Relaxed structures from a DFT study of Ga on Ru's site at the prismatic ⟨a⟩ edge dislocation in Ru (P63/mmc)

They can include metastable forms and reference structures, such as a clean host or a free molecule. Learned potentials proposed many of the starting structures, and made any amorphous part.

The defect in the dipole's cell (GaRu647), relaxed in PBEsol with the first 430 atoms held:
648
Lattice="36.5623 0 0 1.2785 27.9945 0 0 0 8.4954" pbc="T T T"
Ru 24.765 1.202 0.001
Ru 27.54 1.221 0.001
Ru 21.99 1.262 0.001
Ru 30.333 1.317 0.001
Ru 19.19 1.385 0.001
Ru 33.139 1.44 0.001
Ru 16.396 1.511 0.001
Ru 13.59 1.647 0.001
Ru 35.95 1.571 0.001
Ru 10.767 1.772 0.001
Ru 26.142 3.534 0.001
Ru 20.654 3.629 0.001
Ru 23.401 3.554 0.001
Ru 28.887 3.576 0.001
Ru 17.89 3.741 0.001
Ru 31.65 3.666 0.001
Ru 34.426 3.784 0.001
Ru 0.657 3.914 0.001
Ru 15.121 3.865 0.001
Ru 12.313 3.998 0.001
Ru 3.474 4.056 0.001
Ru 9.509 4.143 0.001
Ru 6.395 4.243 0.001
Ru 22.066 5.915 0.001
Ru 24.777 5.869 0.001
Ru 27.488 5.876 0.001
Ru 30.207 5.932 0.001
Ru 19.352 6 0.001
Ru 32.933 6.026 0.001
Ru 16.627 6.112 0.001
Ru 35.669 6.143 0.001
Ru 13.882 6.231 0.001
Ru 1.887 6.271 0.001
Ru 4.671 6.44 0
Ru 8.126 6.424 0.002
Ru 11.076 6.373 0.001
Ru 23.445 8.224 0.001
Ru 26.122 8.202 0.002
Ru 28.802 8.229 0.001
Ru 20.774 8.295 0.001
Ru 31.477 8.304 0.001
Ru 18.115 8.397 0.001
Ru 34.137 8.417 0.001
Ru 15.479 8.521 0.001
Ru 36.764 8.554 0.001
Ru 2.775 8.739 0.001
Ru 12.884 8.674 0.001
Ru 5.314 8.927 0
Ru 10.343 8.872 0.001
Ru 7.816 8.973 0
Ru 24.787 10.545 0.002
Ru 27.44 10.544 0.001
Ru 22.142 10.601 0.001
Ru 30.089 10.6 0.002
Ru 19.509 10.702 0.001
Ru 32.725 10.705 0.001
Ru 16.89 10.828 0.001
Ru 35.343 10.842 0.001
Ru 1.378 11.002 0.001
Ru 14.286 10.968 0.001
Ru 11.699 11.111 0
Ru 23.478 12.915 0.002
Ru 26.106 12.871 0.002
Ru 28.738 12.902 0.002
Ru 20.863 13.015 0.002
Ru 31.356 13.002 0.001
Ru 18.256 13.143 0.001
Ru 33.964 13.14 0.001
Ru 15.657 13.281 0.001
Ru 24.801 15.219 0.002
Ru 27.408 15.195 0.002
Ru 22.201 15.318 0.001
Ru 30.01 15.296 0.002
Ru 32.605 15.429 0.001
Ru 19.609 15.453 0.001
Ru 17.01 15.596 0.001
Ru 26.113 17.502 0.002
Ru 23.556 17.621 0.002
Ru 28.656 17.57 0.002
Ru 31.23 17.734 0.002
Ru 20.979 17.776 0.001
Ru 18.384 17.911 0.001
Ru 24.909 19.923 0.001
Ru 22.401 20.035 0.002
Ru 27.337 19.977 0.003
Ru 29.827 19.96 0.001
Ru 19.825 20.2 0.001
Ru 32.367 20.16 0.001
Ru 17.189 20.329 0.001
Ru 24.338 22.386 0.001
Ru 27.632 22.355 0.001
Ru 30.596 22.431 0.001
Ru 21.509 22.469 0.001
Ru 18.721 22.591 0.001
Ru 26.011 24.479 0.002
Ru 28.972 24.601 0.001
Ru 23.066 24.681 0.001
Ru 20.261 24.809 0.001
Ru 31.834 24.757 0.001
Ru 17.467 24.945 0.001
Ru 24.633 26.893 0.001
Ru 27.444 26.863 0.001
Ru 21.782 27.03 0.001
Ru 30.282 26.962 0.001
Ru 33.114 27.098 0.001
Ru 18.981 27.157 0.001
Ru 16.175 27.292 0.001
Ru 26.152 0.435 2.125
Ru 23.372 0.461 2.125
Ru 28.958 0.516 2.125
Ru 20.559 0.578 2.125
Ru 31.766 0.639 2.125
Ru 17.763 0.703 2.125
Ru 14.957 0.839 2.125
Ru 34.579 0.771 2.125
Ru 12.157 0.965 2.125
Ru 22.014 2.82 2.125
Ru 24.768 2.768 2.125
Ru 27.522 2.782 2.125
Ru 19.245 2.928 2.125
Ru 30.288 2.863 2.125
Ru 16.472 3.05 2.125
Ru 33.07 2.978 2.125
Ru 35.86 3.106 2.125
Ru 2.108 3.243 2.125
Ru 13.678 3.187 2.125
Ru 10.872 3.315 2.124
Ru 4.968 3.399 2.125
Ru 7.934 3.515 2.124
Ru 23.413 5.112 2.125
Ru 26.134 5.093 2.125
Ru 28.861 5.13 2.125
Ru 20.689 5.183 2.125
Ru 31.595 5.213 2.125
Ru 17.957 5.288 2.125
Ru 34.339 5.323 2.125
Ru 0.541 5.446 2.125
Ru 15.217 5.404 2.125
Ru 12.43 5.527 2.125
Ru 3.346 5.568 2.125
Ru 6.318 5.638 2.125
Ru 9.603 5.611 2.124
Ru 24.779 7.427 2.125
Ru 27.469 7.432 2.125
Ru 22.092 7.472 2.125
Ru 30.161 7.484 2.125
Ru 19.414 7.556 2.125
Ru 32.845 7.577 2.125
Ru 16.748 7.666 2.125
Ru 35.508 7.695 2.125
Ru 1.57 7.84 2.125
Ru 14.112 7.795 2.125
Ru 4.108 8.04 2.125
Ru 6.596 8.019 2.122
Ru 11.534 7.96 2.124
Ru 9.025 8.075 2.125
Ru 23.453 9.779 2.125
Ru 26.115 9.755 2.125
Ru 28.778 9.782 2.125
Ru 20.803 9.855 2.125
Ru 31.433 9.858 2.125
Ru 18.169 9.961 2.125
Ru 34.069 9.974 2.125
Ru 15.552 10.085 2.125
Ru 36.681 10.11 2.125
Ru 12.957 10.219 2.124
Ru 2.706 10.267 2.124
Ru 10.38 10.374 2.124
Ru 24.786 12.099 2.125
Ru 27.429 12.095 2.126
Ru 22.152 12.162 2.125
Ru 30.068 12.155 2.125
Ru 19.533 12.269 2.125
Ru 32.691 12.267 2.125
Ru 16.926 12.399 2.125
Ru 35.298 12.409 2.125
Ru 14.328 12.541 2.125
Ru 26.103 14.41 2.126
Ru 28.726 14.444 2.126
Ru 23.483 14.462 2.125
Ru 20.877 14.573 2.125
Ru 31.336 14.554 2.125
Ru 18.28 14.714 2.125
Ru 33.936 14.703 2.125
Ru 15.679 14.852 2.125
Ru 27.396 16.73 2.126
Ru 24.816 16.764 2.125
Ru 29.973 16.85 2.126
Ru 22.238 16.884 2.125
Ru 19.65 17.027 2.125
Ru 32.559 16.998 2.125
Ru 17.046 17.167 2.125
Ru 26.119 19.024 2.126
Ru 23.592 19.123 2.125
Ru 28.622 19.073 2.126
Ru 21.052 19.321 2.125
Ru 31.161 19.262 2.125
Ru 18.457 19.474 2.125
Ru 22.864 21.622 2.125
Ru 25.816 21.575 2.124
Ru 29.276 21.558 2.126
Ru 32.054 21.729 2.125
Ru 20.056 21.765 2.125
Ru 17.312 21.883 2.125
Ru 27.551 23.753 2.124
Ru 24.431 23.853 2.125
Ru 30.466 23.945 2.125
Ru 21.627 23.997 2.125
Ru 18.818 24.131 2.125
Ru 26.044 26.086 2.125
Ru 23.173 26.223 2.125
Ru 28.871 26.155 2.125
Ru 20.35 26.348 2.125
Ru 31.738 26.294 2.125
Ru 17.544 26.485 2.125
Ru 24.765 1.202 4.249
Ru 27.54 1.221 4.249
Ru 21.99 1.262 4.249
Ru 30.333 1.317 4.249
Ru 19.19 1.385 4.249
Ru 33.139 1.44 4.249
Ru 16.396 1.511 4.249
Ru 13.59 1.647 4.249
Ru 35.95 1.571 4.249
Ru 10.767 1.772 4.249
Ru 26.142 3.534 4.249
Ru 20.654 3.629 4.249
Ru 23.401 3.554 4.249
Ru 28.887 3.576 4.249
Ru 17.89 3.741 4.249
Ru 31.65 3.666 4.249
Ru 34.426 3.784 4.249
Ru 0.657 3.914 4.249
Ru 15.121 3.864 4.249
Ru 12.313 3.998 4.249
Ru 3.474 4.056 4.248
Ru 9.509 4.143 4.249
Ru 6.395 4.243 4.249
Ru 22.066 5.915 4.249
Ru 24.777 5.869 4.249
Ru 27.488 5.876 4.249
Ru 30.207 5.932 4.249
Ru 19.352 6 4.249
Ru 32.933 6.026 4.249
Ru 16.627 6.112 4.249
Ru 35.669 6.143 4.249
Ru 13.882 6.231 4.248
Ru 1.887 6.271 4.248
Ru 4.671 6.439 4.248
Ru 8.126 6.424 4.25
Ru 11.076 6.373 4.249
Ru 23.445 8.224 4.249
Ru 26.122 8.202 4.249
Ru 28.802 8.229 4.249
Ru 20.774 8.295 4.249
Ru 31.477 8.304 4.249
Ru 18.115 8.397 4.249
Ru 34.137 8.417 4.249
Ru 15.479 8.521 4.249
Ru 36.764 8.554 4.249
Ru 2.775 8.739 4.248
Ru 12.884 8.674 4.248
Ru 5.314 8.927 4.248
Ru 10.343 8.872 4.249
Ru 7.816 8.973 4.247
Ru 24.787 10.545 4.249
Ru 27.44 10.544 4.249
Ru 22.142 10.601 4.249
Ru 30.089 10.6 4.249
Ru 19.509 10.702 4.249
Ru 32.725 10.705 4.249
Ru 16.89 10.828 4.249
Ru 35.343 10.842 4.249
Ru 1.378 11.002 4.248
Ru 14.286 10.968 4.249
Ru 11.699 11.111 4.248
Ru 23.478 12.915 4.249
Ru 26.106 12.871 4.249
Ru 28.738 12.902 4.249
Ru 20.863 13.015 4.249
Ru 31.356 13.002 4.249
Ru 18.256 13.143 4.249
Ru 33.964 13.14 4.249
Ru 15.657 13.281 4.249
Ru 24.801 15.219 4.25
Ru 27.408 15.195 4.249
Ru 22.201 15.318 4.249
Ru 30.01 15.296 4.249
Ru 32.605 15.429 4.249
Ru 19.609 15.453 4.249
Ru 17.01 15.596 4.249
Ru 26.113 17.502 4.25
Ru 23.556 17.621 4.249
Ru 28.656 17.57 4.25
Ru 31.23 17.734 4.249
Ru 20.979 17.776 4.249
Ru 18.384 17.911 4.249
Ru 24.909 19.923 4.249
Ru 22.401 20.035 4.249
Ru 29.827 19.96 4.249
Ru 19.825 20.2 4.249
Ru 32.367 20.16 4.249
Ru 17.189 20.329 4.249
Ru 24.338 22.386 4.249
Ru 27.632 22.355 4.248
Ru 30.596 22.431 4.249
Ru 21.509 22.469 4.249
Ru 18.721 22.591 4.249
Ru 26.011 24.479 4.25
Ru 28.972 24.601 4.249
Ru 23.066 24.681 4.249
Ru 20.261 24.809 4.249
Ru 31.834 24.757 4.249
Ru 17.467 24.945 4.249
Ru 24.633 26.893 4.249
Ru 27.444 26.863 4.249
Ru 21.782 27.03 4.249
Ru 30.282 26.962 4.249
Ru 33.114 27.098 4.249
Ru 18.981 27.157 4.249
Ru 16.175 27.292 4.249
Ru 27.337 19.977 4.251
Ru 26.152 0.435 6.373
Ru 23.372 0.461 6.373
Ru 28.958 0.516 6.373
Ru 20.559 0.578 6.373
Ru 31.766 0.639 6.373
Ru 17.763 0.703 6.373
Ru 14.957 0.839 6.372
Ru 34.579 0.771 6.373
Ru 12.157 0.965 6.373
Ru 22.014 2.82 6.373
Ru 24.768 2.768 6.373
Ru 27.522 2.782 6.373
Ru 19.245 2.928 6.373
Ru 30.288 2.863 6.373
Ru 16.472 3.05 6.373
Ru 33.07 2.978 6.373
Ru 35.86 3.106 6.372
Ru 2.108 3.243 6.372
Ru 13.678 3.187 6.373
Ru 10.872 3.315 6.372
Ru 4.968 3.399 6.372
Ru 7.934 3.515 6.372
Ru 23.413 5.112 6.373
Ru 26.134 5.093 6.373
Ru 28.861 5.13 6.373
Ru 20.689 5.183 6.373
Ru 31.595 5.213 6.373
Ru 17.957 5.288 6.373
Ru 34.339 5.323 6.372
Ru 0.541 5.446 6.372
Ru 15.217 5.404 6.373
Ru 12.43 5.527 6.373
Ru 3.346 5.568 6.373
Ru 6.318 5.638 6.373
Ru 9.602 5.611 6.372
Ru 24.779 7.427 6.373
Ru 27.469 7.432 6.373
Ru 22.092 7.472 6.373
Ru 30.161 7.484 6.373
Ru 19.414 7.556 6.373
Ru 32.845 7.577 6.372
Ru 16.748 7.666 6.373
Ru 35.508 7.695 6.373
Ru 1.57 7.84 6.373
Ru 14.112 7.795 6.372
Ru 4.108 8.04 6.372
Ru 6.596 8.019 6.37
Ru 11.534 7.96 6.372
Ru 9.025 8.075 6.372
Ru 23.453 9.779 6.373
Ru 26.115 9.755 6.373
Ru 28.778 9.782 6.373
Ru 20.803 9.855 6.373
Ru 31.433 9.858 6.373
Ru 18.169 9.961 6.373
Ru 34.069 9.974 6.373
Ru 15.552 10.085 6.372
Ru 36.681 10.11 6.372
Ru 12.957 10.219 6.372
Ru 2.706 10.267 6.372
Ru 10.38 10.374 6.372
Ru 24.786 12.099 6.373
Ru 27.429 12.095 6.373
Ru 22.152 12.162 6.373
Ru 30.068 12.155 6.373
Ru 19.533 12.269 6.373
Ru 32.691 12.267 6.373
Ru 16.926 12.399 6.372
Ru 35.298 12.409 6.372
Ru 14.328 12.541 6.372
Ru 26.103 14.41 6.373
Ru 28.726 14.444 6.373
Ru 23.483 14.462 6.373
Ru 20.877 14.573 6.373
Ru 31.336 14.554 6.373
Ru 18.28 14.714 6.372
Ru 33.936 14.703 6.373
Ru 15.679 14.852 6.372
Ru 27.396 16.73 6.373
Ru 24.816 16.764 6.373
Ru 29.973 16.85 6.373
Ru 22.238 16.884 6.373
Ru 19.65 17.027 6.373
Ru 32.559 16.998 6.373
Ru 17.046 17.167 6.372
Ru 26.119 19.024 6.374
Ru 23.592 19.123 6.373
Ru 28.622 19.073 6.373
Ru 21.052 19.321 6.373
Ru 31.161 19.262 6.373
Ru 18.457 19.474 6.373
Ru 22.864 21.622 6.372
Ru 25.816 21.575 6.371
Ru 29.276 21.558 6.373
Ru 32.054 21.729 6.372
Ru 20.056 21.765 6.373
Ru 17.312 21.883 6.372
Ru 27.551 23.753 6.372
Ru 24.431 23.853 6.372
Ru 30.466 23.945 6.373
Ru 21.627 23.997 6.372
Ru 18.818 24.131 6.372
Ru 26.044 26.086 6.373
Ru 23.173 26.223 6.373
Ru 28.871 26.155 6.373
Ru 20.35 26.348 6.372
Ru 31.738 26.294 6.373
Ru 17.544 26.485 6.372
Ru 2.202 1.706 0.001
Ru 5.069 1.844 0.001
Ru 7.898 1.909 0.001
Ru 3.964 11.149 0.001
Ru 9.12 11.231 0.001
Ru 6.54 11.267 0.001
Ru 36.562 13.296 0.001
Ru 2.599 13.444 0.001
Ru 13.059 13.421 0.001
Ru 10.454 13.532 0.001
Ru 5.21 13.551 0.001
Ru 7.834 13.585 0.001
Ru 35.2 15.59 0.001
Ru 1.245 15.73 0.001
Ru 14.403 15.725 0.001
Ru 3.867 15.84 0.002
Ru 11.785 15.832 0.001
Ru 6.507 15.902 0.002
Ru 9.152 15.894 0.002
Ru 33.816 17.889 0.002
Ru 15.768 18.034 0.001
Ru 36.429 18.024 0.002
Ru 2.501 18.138 0.002
Ru 13.134 18.14 0.002
Ru 5.155 18.205 0.002
Ru 7.825 18.231 0.003
Ru 10.486 18.214 0.002
Ru 34.99 20.303 0.002
Ru 1.089 20.421 0.003
Ru 14.525 20.438 0.002
Ru 3.766 20.513 0.003
Ru 11.848 20.523 0.002
Ru 6.467 20.565 0.003
Ru 9.167 20.569 0.002
Ru 33.399 22.553 0.002
Ru 15.982 22.707 0.001
Ru 36.159 22.677 0.002
Ru 2.345 22.784 0.003
Ru 13.252 22.812 0.002
Ru 5.068 22.875 0.003
Ru 7.812 22.912 0.003
Ru 10.523 22.882 0.003
Ru 34.641 24.894 0.002
Ru 37.429 25.022 0.002
Ru 3.649 25.138 0.003
Ru 14.694 25.067 0.002
Ru 6.416 25.216 0.003
Ru 9.172 25.231 0.003
Ru 11.926 25.176 0.002
Ru 35.924 27.229 0.002
Ru 2.172 27.361 0.002
Ru 13.38 27.417 0.002
Ru 4.981 27.483 0.002
Ru 10.568 27.535 0.002
Ru 7.787 27.562 0.002
Ru 0.827 0.902 2.126
Ru 3.659 1.038 2.125
Ru 6.497 1.135 2.125
Ru 9.307 1.101 2.126
Ru 5.28 10.429 2.124
Ru 7.823 10.495 2.124
Ru 1.331 12.57 2.125
Ru 3.926 12.704 2.125
Ru 11.735 12.677 2.125
Ru 6.529 12.802 2.125
Ru 9.136 12.777 2.125
Ru 36.533 14.858 2.125
Ru 2.58 14.995 2.127
Ru 13.073 14.979 2.124
Ru 5.197 15.094 2.123
Ru 7.83 15.124 2.123
Ru 10.457 15.079 2.127
Ru 35.155 17.156 2.125
Ru 1.209 17.292 2.126
Ru 14.428 17.292 2.124
Ru 3.845 17.394 2.124
Ru 9.151 17.447 2.124
Ru 11.796 17.393 2.126
Ru 6.496 17.452 2.121
Ru 33.734 19.445 2.126
Ru 15.822 19.598 2.125
Ru 36.361 19.583 2.128
Ru 2.456 19.693 2.125
Ru 13.164 19.7 2.127
Ru 5.132 19.766 2.097
Ru 7.816 19.792 2.096
Ru 10.496 19.771 2.124
Ru 34.832 21.855 2.126
Ru 1.004 21.973 2.125
Ru 14.586 21.994 2.126
Ru 3.73 22.064 2.121
Ru 6.449 22.125 2.095
Ru 9.16 22.125 2.12
Ru 11.873 22.081 2.124
Ru 33.284 24.086 2.126
Ru 36.074 24.215 2.126
Ru 2.287 24.333 2.125
Ru 16.049 24.254 2.125
Ru 5.048 24.425 2.125
Ru 10.539 24.442 2.125
Ru 13.286 24.366 2.126
Ru 7.8 24.466 2.125
Ru 34.553 26.428 2.125
Ru 14.749 26.61 2.125
Ru 37.363 26.558 2.126
Ru 3.604 26.682 2.128
Ru 11.949 26.732 2.126
Ru 6.399 26.778 2.127
Ru 9.175 26.794 2.128
Ru 2.204 1.705 4.249
Ru 5.069 1.843 4.249
Ru 7.896 1.908 4.249
Ru 3.964 11.15 4.248
Ru 9.12 11.232 4.248
Ru 6.541 11.268 4.248
Ru 36.563 13.298 4.249
Ru 2.6 13.443 4.249
Ru 13.059 13.423 4.248
Ru 10.453 13.532 4.249
Ru 5.208 13.552 4.249
Ru 7.836 13.585 4.248
Ru 35.2 15.59 4.249
Ru 1.244 15.729 4.249
Ru 14.403 15.726 4.249
Ru 11.785 15.831 4.249
Ru 3.875 15.858 4.25
Ru 6.507 15.899 4.249
Ru 9.144 15.912 4.249
Ru 33.818 17.889 4.249
Ru 15.767 18.034 4.249
Ru 36.428 18.023 4.25
Ru 13.135 18.138 4.249
Ru 7.825 18.218 4.249
Ru 10.484 18.216 4.25
Ru 34.99 20.304 4.25
Ru 14.525 20.438 4.249
Ru 33.401 22.553 4.249
Ru 15.98 22.707 4.249
Ru 36.158 22.676 4.25
Ru 13.253 22.811 4.25
Ru 34.643 24.894 4.25
Ru 14.692 25.067 4.249
Ru 11.927 25.177 4.25
Ru 35.925 27.228 4.249
Ru 2.172 27.359 4.25
Ru 13.378 27.417 4.249
Ru 4.982 27.485 4.25
Ru 10.569 27.533 4.249
Ru 7.786 27.564 4.25
Ru 2.502 18.14 4.25
Ru 5.154 18.19 4.25
Ru 1.107 20.421 4.25
Ru 3.753 20.518 4.251
Ru 11.828 20.523 4.25
Ga 6.469 20.574 4.25
Ru 9.18 20.575 4.251
Ru 2.344 22.786 4.251
Ru 5.054 22.881 4.251
Ru 7.826 22.92 4.251
Ru 10.524 22.883 4.251
Ru 37.427 25.022 4.25
Ru 3.662 25.125 4.251
Ru 6.416 25.211 4.251
Ru 9.16 25.216 4.25
Ru 0.827 0.901 6.373
Ru 3.659 1.038 6.374
Ru 6.497 1.135 6.374
Ru 9.307 1.101 6.373
Ru 5.28 10.429 6.372
Ru 7.823 10.495 6.372
Ru 1.331 12.57 6.372
Ru 3.926 12.704 6.372
Ru 11.735 12.678 6.372
Ru 6.529 12.802 6.372
Ru 9.136 12.777 6.372
Ru 36.533 14.858 6.373
Ru 2.58 14.994 6.371
Ru 13.073 14.979 6.373
Ru 5.198 15.094 6.375
Ru 7.83 15.124 6.375
Ru 10.457 15.079 6.371
Ru 35.155 17.156 6.374
Ru 1.209 17.292 6.373
Ru 14.429 17.292 6.373
Ru 3.845 17.394 6.376
Ru 9.151 17.447 6.375
Ru 11.797 17.392 6.373
Ru 6.496 17.452 6.379
Ru 33.734 19.445 6.373
Ru 15.822 19.598 6.373
Ru 36.361 19.582 6.372
Ru 2.456 19.693 6.376
Ru 13.164 19.7 6.371
Ru 5.133 19.765 6.405
Ru 7.817 19.792 6.405
Ru 10.496 19.77 6.376
Ru 34.833 21.855 6.373
Ru 1.004 21.973 6.376
Ru 14.586 21.994 6.373
Ru 3.73 22.063 6.381
Ru 6.45 22.124 6.407
Ru 9.16 22.124 6.381
Ru 11.873 22.081 6.375
Ru 33.284 24.086 6.373
Ru 36.074 24.215 6.374
Ru 2.287 24.333 6.376
Ru 16.049 24.254 6.373
Ru 5.048 24.424 6.376
Ru 10.538 24.442 6.376
Ru 13.285 24.366 6.373
Ru 7.8 24.466 6.377
Ru 34.553 26.429 6.373
Ru 14.749 26.61 6.373
Ru 37.363 26.558 6.373
Ru 3.605 26.682 6.372
Ru 11.949 26.733 6.373
Ru 6.399 26.778 6.373
Ru 9.175 26.794 6.372

The defect in the perfect supercell (GaRu255), relaxed in PBEsol with the first 38 atoms held:
256
Lattice="21.528 0 0 10.764 18.6438 0 0 0 8.4954" pbc="T T T"
Ru 10.762 1.553 0
Ru 10.762 6.214 0
Ru 9.417 8.544 0
Ru 12.108 8.544 0
Ru 16.144 10.874 0
Ru 26.908 10.874 0
Ru 20.181 13.205 0
Ru 22.872 13.205 0
Ru 21.526 15.535 0
Ru 10.766 3.108 2.124
Ru 10.766 7.769 2.124
Ru 6.729 10.1 2.124
Ru 14.802 10.1 2.124
Ru 18.839 12.43 2.124
Ru 21.53 12.43 2.124
Ru 24.221 12.43 2.124
Ru 20.184 14.761 2.124
Ru 22.875 14.761 2.124
Ru 21.53 17.091 2.124
Ru 10.762 1.553 4.248
Ru 10.762 6.214 4.248
Ru 9.417 8.544 4.248
Ru 12.108 8.544 4.248
Ru 16.144 10.874 4.248
Ru 26.908 10.874 4.248
Ru 20.181 13.205 4.248
Ru 22.872 13.205 4.248
Ru 21.526 15.535 4.248
Ru 10.766 3.108 6.372
Ru 10.766 7.769 6.372
Ru 6.729 10.1 6.372
Ru 14.802 10.1 6.372
Ru 18.839 12.43 6.372
Ru 21.53 12.43 6.372
Ru 24.221 12.43 6.372
Ru 20.184 14.761 6.372
Ru 22.875 14.761 6.372
Ru 21.53 17.091 6.372
Ru 2.713 1.559 0.002
Ru 5.363 1.551 0.001
Ru 8.073 1.553 0.001
Ru 13.45 1.553 0.001
Ru 16.162 1.552 0.002
Ru 18.81 1.56 0
Ga 21.527 1.553 0
Ru 4.034 3.883 0.001
Ru 6.728 3.882 0.001
Ru 9.415 3.883 0
Ru 12.109 3.883 0.001
Ru 14.796 3.882 0.001
Ru 17.489 3.883 0.001
Ru 20.163 3.899 0
Ru 22.889 3.9 0.002
Ru 5.381 6.216 0.001
Ru 8.07 6.213 0.001
Ru 13.454 6.213 0.001
Ru 16.144 6.216 0.001
Ru 18.845 6.199 0
Ru 21.527 6.213 0.001
Ru 24.207 6.199 0.001
Ru 6.725 8.543 0
Ru 14.799 8.543 0.001
Ru 17.488 8.546 0.001
Ru 20.181 8.546 0.001
Ru 22.871 8.546 0.001
Ru 25.564 8.546 0.001
Ru 8.071 10.876 0.001
Ru 10.762 10.875 0.001
Ru 13.452 10.876 0.001
Ru 18.836 10.873 0.001
Ru 21.526 10.874 0.001
Ru 24.216 10.873 0.001
Ru 9.414 13.203 0.001
Ru 12.109 13.204 0.001
Ru 14.8 13.203 0.001
Ru 17.489 13.206 0.001
Ru 25.563 13.206 0
Ru 28.252 13.202 0.001
Ru 10.761 15.535 0.001
Ru 16.146 15.534 0.001
Ru 18.834 15.536 0.001
Ru 24.217 15.536 0.001
Ru 26.906 15.534 0.001
Ru 13.446 15.551 0.001
Ru 29.606 15.551 0.002
Ru 12.113 17.842 0
Ru 30.938 17.84 0
Ru 14.799 17.866 0.001
Ru 17.491 17.865 0.001
Ru 20.179 17.866 0.001
Ru 22.873 17.866 0
Ru 25.56 17.865 0.001
Ru 28.253 17.866 0
Ru 4.043 0.777 2.127
Ru 6.731 0.78 2.123
Ru 9.42 0.778 2.124
Ru 12.112 0.778 2.125
Ru 14.801 0.779 2.123
Ru 17.49 0.779 2.127
Ru 2.693 3.108 2.131
Ru 5.385 3.11 2.127
Ru 8.075 3.108 2.124
Ru 13.457 3.108 2.125
Ru 16.147 3.109 2.127
Ru 18.84 3.108 2.131
Ru 4.04 5.439 2.127
Ru 6.729 5.439 2.124
Ru 9.42 5.439 2.124
Ru 12.111 5.439 2.124
Ru 14.802 5.439 2.125
Ru 17.492 5.439 2.127
Ru 20.182 5.441 2.127
Ru 22.877 5.443 2.127
Ru 5.384 7.769 2.124
Ru 8.075 7.769 2.124
Ru 13.457 7.769 2.124
Ru 16.148 7.77 2.124
Ru 18.837 7.77 2.123
Ru 21.53 7.772 2.124
Ru 24.223 7.769 2.123
Ru 9.42 10.1 2.124
Ru 12.111 10.1 2.124
Ru 17.493 10.098 2.124
Ru 20.184 10.1 2.125
Ru 22.876 10.1 2.125
Ru 25.566 10.099 2.124
Ru 8.075 12.431 2.125
Ru 10.766 12.43 2.125
Ru 13.457 12.43 2.124
Ru 16.147 12.431 2.124
Ru 26.912 12.431 2.125
Ru 9.42 14.759 2.127
Ru 12.111 14.76 2.127
Ru 14.801 14.759 2.123
Ru 17.494 14.76 2.125
Ru 25.565 14.76 2.125
Ru 28.257 14.759 2.123
Ru 10.766 17.093 2.132
Ru 13.457 17.088 2.127
Ru 16.151 17.09 2.124
Ru 18.84 17.091 2.125
Ru 24.22 17.091 2.125
Ru 26.91 17.09 2.125
Ru 29.601 17.088 2.127
Ru 1.351 0.776 2.154
Ru 20.18 0.776 2.153
Ru 21.529 3.112 2.154
Ru 2.7 1.554 4.248
Ru 5.382 1.553 4.248
Ru 8.074 1.553 4.248
Ru 13.45 1.552 4.248
Ru 16.142 1.552 4.249
Ru 18.825 1.552 4.247
Ru 21.526 1.552 4.248
Ru 4.033 3.882 4.249
Ru 6.727 3.884 4.249
Ru 9.417 3.883 4.248
Ru 12.107 3.883 4.248
Ru 14.797 3.884 4.249
Ru 17.491 3.882 4.248
Ru 20.175 3.892 4.249
Ru 22.878 3.891 4.248
Ru 5.381 6.215 4.249
Ru 8.072 6.214 4.248
Ru 13.453 6.214 4.248
Ru 16.142 6.215 4.248
Ru 18.834 6.216 4.249
Ru 21.526 6.217 4.248
Ru 24.218 6.215 4.249
Ru 6.726 8.544 4.248
Ru 14.798 8.544 4.248
Ru 17.488 8.546 4.248
Ru 20.181 8.545 4.249
Ru 22.872 8.545 4.249
Ru 25.564 8.546 4.248
Ru 8.071 10.874 4.248
Ru 10.762 10.874 4.248
Ru 13.453 10.874 4.248
Ru 18.835 10.875 4.248
Ru 21.526 10.875 4.248
Ru 24.217 10.874 4.248
Ru 9.416 13.203 4.249
Ru 12.108 13.203 4.248
Ru 14.8 13.203 4.249
Ru 17.49 13.204 4.248
Ru 25.562 13.205 4.248
Ru 28.252 13.203 4.248
Ru 10.762 15.537 4.249
Ru 13.455 15.533 4.249
Ru 16.145 15.535 4.249
Ru 18.835 15.535 4.248
Ru 24.217 15.535 4.248
Ru 26.907 15.535 4.248
Ru 29.597 15.534 4.249
Ru 12.112 17.857 4.249
Ru 14.802 17.864 4.248
Ru 17.491 17.866 4.249
Ru 20.181 17.866 4.248
Ru 22.871 17.866 4.248
Ru 25.561 17.866 4.248
Ru 28.25 17.864 4.249
Ru 30.939 17.858 4.247
Ru 1.352 0.776 6.342
Ru 20.181 0.775 6.345
Ru 21.53 3.112 6.341
Ru 4.043 0.778 6.37
Ru 6.731 0.779 6.374
Ru 9.42 0.778 6.372
Ru 12.112 0.778 6.372
Ru 14.801 0.779 6.375
Ru 17.49 0.778 6.37
Ru 2.691 3.107 6.367
Ru 5.386 3.109 6.371
Ru 8.075 3.108 6.372
Ru 13.457 3.108 6.373
Ru 16.147 3.109 6.37
Ru 18.839 3.108 6.365
Ru 4.039 5.44 6.371
Ru 6.73 5.439 6.373
Ru 9.421 5.439 6.372
Ru 12.111 5.439 6.372
Ru 14.803 5.439 6.373
Ru 17.492 5.439 6.37
Ru 20.183 5.442 6.37
Ru 22.878 5.442 6.37
Ru 5.383 7.769 6.372
Ru 8.075 7.769 6.372
Ru 13.457 7.769 6.372
Ru 16.148 7.769 6.373
Ru 18.837 7.77 6.374
Ru 21.53 7.772 6.373
Ru 24.223 7.77 6.374
Ru 9.42 10.1 6.372
Ru 12.111 10.1 6.372
Ru 17.493 10.099 6.372
Ru 20.184 10.101 6.372
Ru 22.875 10.101 6.372
Ru 25.566 10.099 6.372
Ru 8.074 12.43 6.373
Ru 10.766 12.431 6.373
Ru 13.457 12.43 6.373
Ru 16.147 12.431 6.372
Ru 26.912 12.431 6.372
Ru 9.42 14.76 6.371
Ru 12.111 14.759 6.37
Ru 14.802 14.759 6.374
Ru 17.494 14.76 6.372
Ru 25.566 14.761 6.372
Ru 28.258 14.759 6.375
Ru 10.765 17.092 6.366
Ru 13.459 17.089 6.37
Ru 16.15 17.09 6.373
Ru 18.84 17.091 6.372
Ru 24.221 17.091 6.372
Ru 26.909 17.09 6.374
Ru 29.601 17.088 6.37
